Relaxed structures: C2/m Pt3Si(11-1) on Fd-3m SrPd2(111)

1 cell of Pt3Si(11-1) on 1 of SrPd2(111), with [112] along [10-1]; the film is strained by +1.1% and −1.6% in the plane and +0.5% along its normal. The learned potential PET-MAD placed the film on the substrate, for up to three pairs of terminations. DFT then relaxed up to 6 Å on each side of the interface, with the rest of the substrate held and the rest of the film rigid, and the same atoms of each slab alone.

The interface (12 Pd, 18 Pt, 6 Si and 6 Sr atoms), relaxed in r2SCAN+rVV10:
42
Lattice="5.5391 0 0 -2.7696 4.797 0 0 0 40.32" pbc="T T F"
Sr 0.002 3.2 7.088
Pd 1.374 0.793 8.702
Pd 4.165 0.796 8.7
Pd 2.769 3.214 8.7
Sr -0.001 3.199 10.428
Pd 2.771 1.6 10.946
Sr 2.766 4.796 11.515
Pd 2.77 0 13.2
Pd -1.385 2.398 13.2
Pd 1.385 2.398 13.2
Sr -0.001 0.007 14.931
Pd 0.006 3.194 15.422
Sr 2.774 1.608 16.055
Pd 0.011 1.637 17.698
Pd -1.376 4.016 17.655
Pd 1.378 4.013 17.676
Sr 2.806 1.65 19.449
Pd -2.768 4.796 19.895
Pt 0.027 2.203 21.61
Pt 1.93 0.076 21.948
Si 4.342 0.17 21.955
Pt 2.8 2.855 22.198
Si 1.492 1.545 23.819
Pt 0.719 3.819 23.95
Pt 4.582 1.586 24.073
Pt -2.055 4.115 24.628
Pt 2.617 1.016 25.867
Si -0.898 3.505 26.542
Pt 1.535 3.483 26.517
Pt -0.086 1.234 26.655
Pt 3.381 2.422 28.308
Si 4.198 0.151 28.422
Pt 1.764 0.16 28.482
Pt 0.681 2.631 29.109
Pt 2.559 4.323 30.362
Pt 4.231 2.044 30.863
Pt -0.223 4.611 31.027
Si 1.756 2.074 31.192
Pt 0.441 0.769 32.831
Si -1.11 3.476 33.012
Pt 1.306 3.5 33.039
Pt 3.232 1.48 33.269

The strained slab of C2/m Pt3Si(11-1) alone (18 Pt and 6 Si atoms), relaxed in r2SCAN+rVV10:
24
Lattice="5.5391 0 0 -2.7696 4.797 0 0 0 25.6" pbc="T T F"
Pt 0.107 2.115 7.015
Pt 2.013 0.115 7.251
Si 4.414 0.135 7.279
Pt 2.861 2.854 7.463
Si 1.542 1.54 9.1
Pt 0.74 3.789 9.281
Pt 4.59 1.568 9.401
Pt -2.03 4.093 9.923
Pt 2.621 1.007 11.178
Pt 1.549 3.466 11.838
Si -0.884 3.487 11.852
Pt -0.072 1.216 11.966
Pt 3.395 2.405 13.619
Si 4.211 0.133 13.733
Pt 1.778 0.142 13.792
Pt 0.695 2.614 14.42
Pt 2.573 4.305 15.673
Pt 4.245 2.026 16.174
Pt -0.209 4.593 16.338
Si 1.77 2.056 16.503
Pt 0.455 0.751 18.142
Si -1.096 3.458 18.322
Pt 1.319 3.482 18.35
Pt 3.246 1.462 18.58

The interface (12 Pd, 18 Pt, 6 Si and 6 Sr atoms), relaxed in r2SCAN+rVV10:
42
Lattice="5.5391 0 0 -2.7696 4.797 0 0 0 40.32" pbc="T T F"
Sr 0.002 3.2 7.123
Pd 1.374 0.793 8.737
Pd 4.165 0.796 8.735
Pd 2.769 3.214 8.735
Sr -0.001 3.199 10.462
Pd 2.771 1.6 10.981
Sr 2.766 4.796 11.55
Pd 2.77 0 13.234
Pd -1.385 2.398 13.234
Pd 1.385 2.398 13.234
Sr -2.765 4.79 14.97
Pd 0.008 3.19 15.457
Sr 2.777 1.587 16.11
Pd 0.017 1.597 17.708
Pd -1.366 3.974 17.709
Pd 1.375 3.972 17.715
Sr 2.857 1.603 19.559
Pd 2.739 4.754 19.904
Si 1.438 3.981 21.701
Pt -0.854 4.449 21.8
Pt 0.179 1.899 21.851
Pt 2.958 2.192 22.472
Pt 2.559 4.733 23.7
Si -1.345 2.958 24.309
Pt 2.626 0.234 24.362
Pt 1.005 2.49 24.52
Pt 4.449 1.332 26.072
Si 1.281 0.891 26.3
Pt 2.884 3.599 26.308
Pt 0.184 3.847 26.87
Pt 2.465 1.593 28.166
Pt -0.21 1.802 28.63
Si 1.312 4.582 28.796
Pt -1.836 3.978 29.009
Pt 1.575 2.937 30.502
Pt 2.689 0.382 30.694
Pt -0.123 0.87 31.125
Si 3.878 2.72 31.172
Pt 0.015 3.196 32.863
Pt 2.769 3.762 33.06
Si 1.15 1.083 33.177
Pt 3.46 1.086 33.207

The strained slab of C2/m Pt3Si(11-1) alone (18 Pt and 6 Si atoms), relaxed in r2SCAN+rVV10:
24
Lattice="5.5391 0 0 -2.7696 4.797 0 0 0 25.6" pbc="T T F"
Pt -0.829 4.308 7.106
Si 1.482 4.345 7.169
Pt -0.146 1.645 7.261
Pt 2.61 2.24 7.488
Si -1.224 2.687 9.173
Pt 2.786 4.55 9.218
Pt 2.741 0.19 9.604
Pt 1.095 2.425 9.841
Pt 4.454 1.419 11.29
Si 1.31 0.804 11.569
Pt 2.868 3.593 11.724
Pt 0.203 3.811 12.152
Pt 2.484 1.557 13.448
Pt -0.191 1.766 13.913
Si 1.331 4.547 14.078
Pt -1.817 3.942 14.291
Pt 1.594 2.901 15.785
Pt 2.708 0.346 15.976
Pt -0.105 0.834 16.407
Si 3.897 2.685 16.455
Pt 0.033 3.161 18.145
Pt 2.787 3.727 18.342
Si 1.168 1.047 18.459
Pt 3.478 1.051 18.49

The interface (12 Pd, 18 Pt, 6 Si and 6 Sr atoms), relaxed in r2SCAN+rVV10:
42
Lattice="5.5391 0 0 -2.7696 4.797 0 0 0 40.32" pbc="T T F"
Pd 0.001 0.004 7.109
Sr -0.002 3.192 7.347
Pd 1.393 0.801 9.252
Pd 4.148 0.802 9.252
Pd 2.77 3.19 9.25
Sr -0.002 3.196 10.854
Pd 2.77 1.599 11.471
Sr 2.767 4.794 12.004
Pd 2.77 0 13.7
Pd -1.385 2.398 13.7
Pd 1.385 2.398 13.7
Sr -2.743 4.78 15.406
Pd -0.003 3.204 15.943
Sr 2.812 1.576 16.449
Pd 0.102 1.532 18.103
Pd 1.486 3.948 18.127
Pd -1.27 3.935 18.337
Sr 2.867 1.547 19.656
Pt -1.402 3.901 21.413
Pt 1.339 4.646 21.906
Si -0.24 1.965 21.959
Pt 2.145 2.016 22.337
Si 2.699 0.203 23.841
Pt 0.32 0.65 23.939
Pt -1.332 2.921 24.013
Pt 1.442 3.261 24.652
Pt 3.713 0.983 25.872
Pt 1.027 1.254 26.512
Si 2.562 3.959 26.541
Pt -0.605 3.527 26.654
Pt 2.87 2.327 28.308
Si -0.294 1.898 28.421
Pt 1.251 4.592 28.481
Pt 1.339 0.093 29.108
Pt 0.813 2.565 30.362
Pt 3.622 2.874 30.863
Pt 4.711 0.3 31.027
Si 2.359 0.746 31.191
Pt 0.062 3.751 32.831
Pt 0.899 1.068 33.039
Si 2.481 3.761 33.011
Pt 3.611 1.727 33.269
